Relaxed structures: amorphous Ge20Sb5S50Te25

A learned potential made each cell by melting and quenching, and DFT then relaxed it at 0 K.

A cell of the glass, with its volume free (Ge20S50Sb4Te25), relaxed in r2SCAN+rVV10:
99
Lattice="14.4623 0 0 0 14.4623 0 0 0 14.4623" pbc="T T T"
S 13.551 13.515 0.057
Te 0.528 4.784 0.155
Ge 5.27 3.041 0.324
Te 10.205 4.783 0.413
Ge 0.989 0.15 0.473
Te 7.887 14.355 0.549
Te 12.366 8.02 0.755
S 6.961 4.364 1.076
Te 6.653 10.345 1.058
S 2.374 13.059 1.252
S 0.112 8.745 1.363
Te 12.705 5.381 1.705
S 0.25 1.718 1.946
S 4.224 2.293 2.139
S 3.69 6.161 2.153
Te 5.54 12.537 2.633
Te 10.586 10.537 2.815
S 11.514 1.97 2.926
Te 8.175 9.196 3.04
Ge 7.251 3.903 3.233
Ge 3.905 4.239 3.199
Ge 1.648 12.992 3.345
Te 9.595 13.16 3.343
S 13.877 12.736 3.576
S 9.206 4.963 3.716
S 7.919 1.85 3.777
Ge 1.243 1.887 3.968
Ge 9.886 2.867 4.136
Te 2.952 7.322 4.282
S 2.072 3.9 4.414
S 2.252 11.137 4.394
S 2.564 0.188 4.519
S 13.474 9.211 4.572
S 5.634 4.462 4.653
Te 5.21 8.795 4.732
Te 7.321 12.544 4.699
Ge 0.099 11.09 4.995
Sb 12.182 0.888 5.104
S 14.173 2.231 5.554
Te 7.059 7.136 6.024
S 14.085 5.943 6.051
S 10.742 2.635 6.154
Ge 14.315 8.127 6.391
S 1.906 8.776 6.637
S 10.718 11.564 6.731
S 4.149 1.642 6.995
S 14.346 11.802 7.107
S 7.79 1.228 7.196
S 3.74 12.065 7.433
S 2.683 4.739 7.795
Te 8.237 8.846 7.792
Ge 12.53 10.705 7.769
S 12.662 8.531 7.899
Ge 0.573 5.344 8.03
Ge 5.972 1.98 8.24
S 5.549 11.74 8.297
S 11.121 0.371 8.543
S 6.248 4.152 8.617
Te 11.582 4.996 8.738
Ge 10.581 12.666 8.674
S 2.517 13.105 8.717
Sb 3.171 7.015 8.768
Ge 3.412 0.672 8.87
S 13.656 3.804 8.923
Ge 8.932 0.63 9
S 0.797 7.01 9.481
S 8.519 12.907 9.455
S 1.864 2.031 9.818
S 12 11.412 9.838
Te 6.597 8.059 9.87
S 5.345 0.738 9.998
Ge 5.198 10.272 10.025
S 3.009 9.793 10.07
Sb 8.275 4.218 10.166
S 8.431 1.806 10.788
Te 11.48 6.715 10.86
S 0.108 13.318 11.035
S 3.897 6.529 11.163
Sb 4.657 4.251 11.348
Ge 0.898 0.913 11.467
Te 8.745 10.117 11.592
S 13.393 1.821 12.033
S 6.973 4.823 12.115
Ge 2.558 10.375 12.219
Te 10.989 4.367 12.305
Te 5.839 11.49 12.271
S 10.848 13.635 12.27
S 0.349 10.01 12.353
Ge 13.002 14.113 12.443
S 3.466 12.367 12.451
S 0.378 6.435 12.934
S 2.174 1.112 13.304
Te 5.874 0.931 13.437
S 3.899 4.43 13.732
Ge 1.025 8.43 13.802
Te 8.769 8.455 13.808
S 3.203 8.921 13.815
Te 10.252 10.834 13.911
Te 10.203 0.899 13.977

A cell of the glass, with its volume free (Ge20S50Sb6Te25), relaxed in r2SCAN+rVV10:
101
Lattice="14.4861 0 0 0 14.4861 0 0 0 14.4861" pbc="T T T"
Te 6.272 1.293 0.097
S 4.755 12.196 0.629
Te 4.786 7.234 0.737
S 7.154 7.48 0.819
S 12.58 7.932 0.76
Ge 13.501 9.967 0.995
Ge 0.206 7.359 1.188
Te 3.141 3.705 1.491
S 8.132 10.974 1.628
Te 10.442 0.684 1.736
Ge 4.968 14.203 1.68
S 11.687 2.712 1.861
S 0.908 9.318 2.039
Te 2.541 0.572 2.09
Te 7.588 2.731 2.141
Te 13.009 13.91 2.118
Te 11.825 11.426 2.273
Ge 6.078 11.512 2.282
S 0.118 5.538 2.469
Sb 8.379 6.252 2.609
S 9.89 8.223 2.916
S 4.874 9.934 3.316
Te 1.587 12.744 3.255
S 6.18 13.435 3.418
Te 4.323 4.331 3.895
S 2.481 7.166 4.281
Te 6.042 2.235 4.36
Ge 0.34 6.51 4.494
S 7.204 7.006 4.675
S 13.447 8.233 4.756
Ge 8.713 8.614 4.753
S 11.254 5.407 4.857
S 7.81 10.615 5.325
Te 2.611 0.23 5.442
Ge 5.608 10.285 5.394
S 9.863 2.229 5.539
Sb 12.995 12.88 5.507
S 1.989 10.37 5.622
S 10.492 13.139 5.726
S 0.228 4.737 5.84
Ge 11.787 7.296 5.947
Ge 2.857 8.389 6.105
S 10.258 8.837 6.364
Ge 10.544 4.109 6.545
S 5.015 12.147 6.467
S 5.013 8.506 6.624
Ge 10.858 0.6 6.729
S 13.087 0.514 6.825
S 4.273 1.596 6.966
Ge 2.975 11.599 7.209
S 4.574 5.372 7.251
S 9.007 5.524 7.343
S 1.752 13.463 7.344
Te 13.521 10.859 7.57
Sb 2.963 3.484 7.816
Ge 13.604 5.127 7.786
S 1.668 7.508 7.753
S 12.134 3.465 7.981
S 12.533 7.031 8.036
S 7.066 2.801 8.346
S 10.243 0.782 8.921
S 6.822 13.803 8.902
Ge 8.144 4.566 9.15
Te 12.056 12.422 9.223
S 3.247 10.694 9.261
Ge 8.074 1.116 9.36
Ge 4.739 5.705 9.436
Ge 2.381 8.638 9.525
Te 4.599 0.002 9.588
S 0.413 4.922 9.578
Te 9.139 9.673 9.931
Te 0.197 2.466 9.975
S 3.916 3.756 10.135
S 6.843 6.06 10.161
S 9.94 4.355 10.465
S 3.973 7.497 10.619
S 0.433 8.655 10.644
S 1.191 12.963 10.841
Sb 6.818 11.165 11.111
Te 11.283 10.76 11.253
Te 13.549 13.901 11.464
S 7.99 1.29 11.583
Ge 9.393 2.939 12.097
Te 9.633 7.48 12.149
Te 1.787 2.647 12.219
Te 4.768 13.518 12.237
S 11.28 1.9 12.66
Ge 1.079 9.06 12.744
S 8.247 12.365 12.714
S 3.029 10.092 12.769
S 6.377 9.519 12.918
Sb 2.213 12.446 13.033
S 14.031 10.625 13.391
S 1.276 7.02 13.742
S 10.003 9.268 13.744
S 8.407 4.057 13.75
Te 0.091 1.118 13.86
Ge 8.083 10.488 13.923
Te 4.781 4.771 14.042
Sb 12.62 3.33 14.098
Te 10.229 5.573 14.251

A cell of the glass, with its volume free (Ge20S50Sb4Te25), relaxed in r2SCAN+rVV10:
99
Lattice="14.4743 0 0 0 14.4743 0 0 0 14.4743" pbc="T T T"
Te 6.724 4.28 0.184
S 8.308 13.567 0.302
Te 7.855 8.391 0.446
Sb 2.233 13.448 0.382
Te 14.307 6.16 0.559
S 9.856 2.362 0.916
S 0.908 9.491 0.921
Ge 3.184 9.686 0.885
Ge 10.086 0.159 1.145
Te 4.648 2.902 1.302
S 9.901 5.829 1.289
S 4.064 7.788 1.661
Sb 11.432 7.534 2.247
Te 9.5 9.694 2.22
S 2.515 0.381 2.423
S 3.324 11.234 2.542
S 14.285 12.499 2.539
Te 0.856 4.143 2.563
Ge 1.145 10.728 2.735
Te 5.878 8.717 2.975
Ge 10.125 2.333 3.136
Te 6.289 0.309 3.21
Te 3.534 4.531 3.185
S 10.332 0.099 3.36
S 11.906 3.532 3.703
Ge 1.089 13.866 3.766
S 6.371 12.519 4.048
S 8.608 3.409 4.336
S 10.04 6.854 4.334
S 14.179 0.968 4.498
Te 14.268 5.92 4.526
S 0.69 9.596 4.591
S 4.778 1.305 4.787
Ge 10.381 4.755 4.86
S 4.48 9.19 5.032
S 2.198 12.871 5.448
S 9.585 11.622 5.545
Ge 7.606 12.656 5.904
S 5.314 5.801 6.005
Ge 0.714 11.311 6.049
S 13.113 12.166 6.051
S 7.804 8.327 6.277
Ge 13.383 14.359 6.282
S 8.001 0.31 6.415
S 2.294 3.545 6.357
Sb 14.254 3.721 6.443
Ge 5.602 7.997 6.492
Te 12.863 8.118 6.494
S 11.326 0.671 6.669
Ge 5.946 1.184 6.678
S 2.275 7.252 7.082
Te 11.046 4.398 7.382
S 10.063 10.893 7.412
S 6.592 11.589 7.603
S 6.897 2.947 7.74
Ge 8.09 9.923 7.789
Ge 2.224 5.153 7.866
Ge 5.732 4.835 7.963
Ge 0.548 8.332 8.039
S 1.315 10.493 8.01
S 4.687 14.466 8.044
S 0.055 0.632 8.062
Te 11.056 7.006 8.216
S 11.077 14.122 8.438
S 0.128 4.892 8.61
S 4.9 8.536 8.562
S 7.424 5.839 9.054
S 3.936 4.715 9.295
Ge 12.845 0.51 9.564
Sb 6.55 14.382 9.688
Ge 6.544 7.738 9.813
S 8.244 9.198 9.894
Te 14.309 7.98 10.536
S 1.144 2.208 10.608
Te 12.029 2.749 10.659
S 5.704 12.492 11.047
S 13.551 13.658 11.208
S 9.615 13.928 11.246
S 5.404 1.399 11.334
Te 9.47 1.836 11.424
Te 2.413 7.187 11.438
S 2.477 13.341 11.39
Ge 0.897 0.374 11.872
Te 2.026 9.899 11.878
Te 5.743 4.634 12.148
Ge 4.482 14.018 12.141
Te 1.853 3.934 12.157
Te 5.542 7.406 12.234
S 10.787 7.274 12.473
S 9.654 10.849 12.636
Te 13.651 4.309 13.142
Te 7.326 10.534 13.234
Ge 9.853 12.968 13.276
S 3.928 10.481 13.42
Te 10.5 5.143 13.528
Te 12.542 8.355 13.745
S 0.893 0.896 14.006
S 4.578 14.121 14.342
S 11.671 13.715 14.355

A cell of the glass, with its volume free (Ge20S50Sb6Te25), relaxed in r2SCAN+rVV10:
101
Lattice="14.394 0 0 0 14.394 0 0 0 14.394" pbc="T T T"
S 10.957 4.459 0.018
Te 6.492 9.745 0.141
Te 3.524 3.839 0.234
S 11.56 11.42 0.265
S 2.854 13.987 0.755
S 5.84 1.594 0.9
Ge 11.984 2.714 0.94
Te 13.783 10.613 0.89
Te 2.867 10.047 1.185
Sb 5.18 13.663 1.549
S 7.767 4.394 1.753
S 13.907 3.358 1.893
Sb 6.193 6.366 2.245
Te 9.565 7.693 2.186
S 13.973 14.095 2.238
S 8.666 11.757 2.316
Sb 11.021 12.675 2.316
S 10.548 2.026 2.493
Ge 1.768 13.974 2.69
Te 6.78 2.572 2.885
Te 4.027 4.572 2.857
S 1.472 6.925 3.073
Ge 14.178 1.658 3.328
Te 3.351 8.491 3.422
Ge 9.594 10.03 3.372
S 11.661 10.761 3.757
S 1.939 12.095 3.847
S 1.936 1.481 3.874
Te 14.035 8.212 3.917
S 5.458 10.747 3.896
S 4.837 14.295 3.921
S 12.276 5.084 4.208
Ge 11.331 3.052 4.341
Ge 4.046 12.291 4.587
Te 6.914 6.624 4.973
S 12.973 1.767 5.178
S 9.9 13.581 5.336
S 8.747 9.746 5.441
S 9.472 2.946 5.537
Te 10.849 6.445 5.617
S 13.485 12.755 5.925
S 6.301 2.793 6.079
Te 4.973 5.021 6.053
S 3.233 7.173 6.332
Ge 9.013 11.787 6.399
Ge 14.351 8.298 6.522
Sb 5.715 10.353 6.521
S 3.877 12.01 6.762
Ge 11.515 13.305 6.858
S 7.008 12.4 7.02
S 12.461 9.382 7.126
S 1.375 9.972 7.063
S 2.223 3.873 7.153
Te 10.117 4.432 7.326
Ge 13.875 11.095 7.37
S 1.188 0.571 7.939
Ge 2.154 6.068 7.854
S 14.37 6.572 7.93
S 10.487 11.725 8.076
S 11.82 0.673 8.169
Ge 6.24 2.341 8.213
S 4.632 0.794 8.358
Ge 1.328 2.659 8.781
S 13.673 3.526 9.041
Ge 13.739 14.3 9.032
S 8.054 1.699 9.334
Te 8.787 7.35 9.28
S 13.746 12.084 9.396
S 5.561 3.999 9.564
Te 5.415 6.905 9.562
Te 5.101 9.714 9.633
S 3.015 6.47 9.895
Te 7.81 10.009 10.133
Ge 3.876 1.047 10.434
S 2.427 2.734 10.714
Te 2.853 13.064 10.741
Te 6.827 12.814 10.894
Ge 13.151 2.621 11.001
S 10.916 2.647 11.096
S 13.871 0.518 11.178
S 11.75 6.073 11.164
Sb 7.017 3.007 11.275
Te 0.234 9.382 11.326
S 10.637 13.323 11.549
Ge 9.86 7.204 11.619
S 5.343 1.346 12.076
Ge 10.706 0.944 12.511
S 14.127 3.763 12.645
Te 4.698 12.13 12.58
Te 1.122 7.198 12.705
S 10.3 9.119 12.738
Te 5.026 5.239 12.895
Sb 8.714 12.922 13.024
Ge 12.574 5.303 13.104
Te 0.717 11.503 13.055
S 8.431 6.372 13.153
S 8.696 0.997 13.481
Te 4.104 8.221 13.839
S 12.322 0.894 14.06
Ge 8.698 8.375 14.158
S 13.7 6.818 14.289

A cell of the glass, with its volume free (Ge20S50Sb4Te25), relaxed in r2SCAN+rVV10:
99
Lattice="14.417 0 0 0 14.417 0 0 0 14.417" pbc="T T T"
S 4.12 0.387 0.078
Te 7.324 12.895 0.119
Sb 10.645 14.083 0.207
Ge 13.895 8.853 0.331
S 13.532 6.678 0.392
S 12.064 10.143 0.376
S 3.061 6.642 0.578
S 7.02 9.621 0.821
S 12.843 0.695 0.867
Te 8.387 4.384 1.02
Ge 2.468 4.56 1.001
S 11.823 4.2 1.113
Ge 4.947 9.853 1.355
S 1.053 9.624 1.709
S 4.296 3.512 1.831
S 1.318 1.262 1.901
Ge 3.558 1.417 1.975
Te 6.927 6.461 2.017
Ge 11.903 2.225 2.171
S 4.04 11.689 2.289
Ge 11.383 9.63 2.438
S 9.924 1.301 2.621
Sb 12.617 6.022 2.592
S 10.572 7.572 2.564
S 9.803 11.167 2.641
S 1.168 4.837 2.845
S 4.362 8.455 3.073
Te 8.131 3.011 3.428
Ge 0.721 2.737 3.47
S 4.334 0.396 3.816
S 13.107 10.113 3.823
S 0.843 13.236 3.872
S 13.015 2.493 4.093
Ge 3.845 10.375 4.091
Te 6.014 5.046 4.336
S 7.676 9.021 4.534
Ge 9.014 10.781 4.678
Ge 2.35 0.165 4.848
S 11.659 13.449 4.98
S 1.908 9.953 5.121
S 8.047 12.691 5.265
S 1.695 2.226 5.399
Ge 12.241 11.344 5.462
S 5.183 11.317 5.596
Ge 1.188 11.977 5.689
Te 8.14 6.034 6.038
S 0.199 5.214 6.187
Ge 6.308 9.511 6.234
S 10.495 10.216 6.282
Ge 9.835 13.593 6.265
Te 11.271 6.847 6.485
S 9.236 1.289 6.654
S 2.581 13.401 6.731
Te 2.259 6.363 6.751
S 5.079 7.8 6.88
S 13.848 11.512 7.01
Te 3.816 4.111 7.217
S 11.304 4.497 7.153
Ge 13.424 4.208 7.819
S 13.862 2.017 8.125
Te 7.811 4.248 8.052
Te 13.192 7.873 8.219
S 7.26 10.065 8.17
S 3.52 10.594 8.379
S 9.983 12.93 8.414
Ge 9.207 0.577 8.81
Te 5.361 13.496 9.115
Sb 5.277 9.011 9.182
Te 5.434 4.873 9.309
Te 11.932 9.867 9.622
S 10.665 1.961 9.832
Te 1.782 9.959 9.944
S 13.691 4.856 9.951
Te 7.018 0.947 10.137
Ge 14.268 2.697 10.213
Te 0.623 12.425 10.32
S 2.073 2.487 10.516
S 10.099 8.834 10.75
Te 5.519 11.554 11.186
S 1.934 6.109 11.36
Te 10.6 5.094 11.553
Ge 11.286 1.047 11.767
S 13.44 1.694 12.015
Te 8.058 11.951 12.05
Ge 2.374 4.064 12.053
Te 7.837 4.879 12.219
Te 2.189 13.517 12.242
S 11.377 13.309 12.262
S 4.523 4.232 12.639
Te 11.105 7.529 12.557
Sb 4.01 6.681 12.689
S 0.466 9.298 12.812
S 9.906 1.714 13.421
Te 7.292 7.363 13.4
S 3.913 9.774 13.745
S 1.241 3.494 13.899
Te 6.422 1.054 14.124
Ge 1.832 10.437 14.204
S 1.284 12.593 14.27

A cell of the glass, with its volume free (Ge20S50Sb6Te25), relaxed in r2SCAN+rVV10:
101
Lattice="14.5499 0 0 0 14.5499 0 0 0 14.5499" pbc="T T T"
S 7.711 7.99 0.014
Ge 14.315 4.722 0.302
S 11.593 7.388 0.64
Te 1.047 10.521 0.6
S 3.834 13.688 0.573
S 0.722 2.731 0.84
Te 9.79 10.734 0.925
Te 7.738 13.52 0.934
S 12.197 0.429 1.054
Te 5.608 0.768 1.058
S 12.274 4.168 1.08
Te 8.098 2.593 1.194
Te 4.974 10.107 1.194
S 0.613 6.564 1.252
Te 3.727 3.584 1.624
Ge 13.255 2.268 1.74
Te 6.281 4.699 2.008
S 13.878 10.505 2.371
S 1.036 13.838 2.388
Ge 3.197 13.118 2.623
S 9.276 5.92 2.81
Ge 10.948 7.389 2.812
Te 7.428 9.689 2.768
S 3.269 10.8 2.755
Te 4.134 7.214 3.094
Te 10.448 9.907 3.44
Ge 14.475 12.343 3.54
Te 9.326 2.334 3.635
Te 7.205 12.256 3.923
S 13.244 2.446 3.969
S 12.674 6.676 4.084
S 12.521 13.23 4.176
S 4.131 13.853 4.43
Te 2.121 6.11 4.647
Te 6.024 8.023 4.937
Te 3.466 1.856 5.013
Te 7.763 0.621 5.106
Ge 13.225 0.544 5.158
Sb 8.556 5.633 5.189
Sb 0.331 9.318 5.17
S 1.102 11.659 5.291
Sb 5.987 2.748 5.777
Ge 11.494 6.453 6.011
S 9.652 7.725 5.965
S 12.546 9.854 5.99
S 0.724 0.608 6.082
S 10.604 4.437 6.053
Te 2.95 4.333 6.506
S 11.614 0.991 6.62
Te 4.249 11.189 6.592
Te 6.91 11.859 6.675
S 0.891 8.967 7.605
S 10.421 12.236 7.705
Te 4.584 8.696 7.755
Ge 13.25 8.841 7.813
S 12.697 6.66 7.855
S 6.039 1.631 8.003
Ge 11.811 13.94 8.155
Ge 0.587 0.124 8.262
S 5.858 5.299 8.305
S 13.767 12.924 8.481
S 2.644 14.049 8.924
S 8.889 9.56 9.117
Ge 5.458 3.299 9.306
S 14.39 1.886 9.396
S 9.501 5.925 9.46
Ge 10.648 10.891 9.472
S 11.149 0.72 9.799
S 12.56 9.734 9.77
S 3.297 3.161 9.876
Ge 7.373 5.493 9.932
S 3.275 8.944 9.867
S 7.956 14.2 9.949
S 5.2 11.89 9.974
Ge 3.17 0.988 10.53
Ge 9.117 7.855 10.541
S 6.932 3.595 11.007
Ge 9.862 13.963 11.033
S 6.967 7.386 11.121
Te 0.751 10.708 11.219
Ge 6.308 13.348 11.219
Ge 14.34 1.139 11.518
S 10.557 11.884 11.46
S 5.109 0.687 11.615
Sb 4.608 10.072 11.567
S 10.536 8.331 12.174
S 1.858 0.968 12.328
S 13.41 13.792 12.274
S 12.928 2.562 12.521
S 2.658 11.27 12.635
S 14.526 5.336 12.728
S 9.89 0.387 13.042
Te 13.522 10.117 13.297
Te 7 11.977 13.312
Ge 12.089 0.671 13.372
S 9.121 5.139 13.436
Te 3.538 4.107 13.472
S 3.6 6.495 13.461
Sb 1.148 7.386 13.533
Sb 6.76 5.864 13.701
Ge 9.722 7.22 13.955
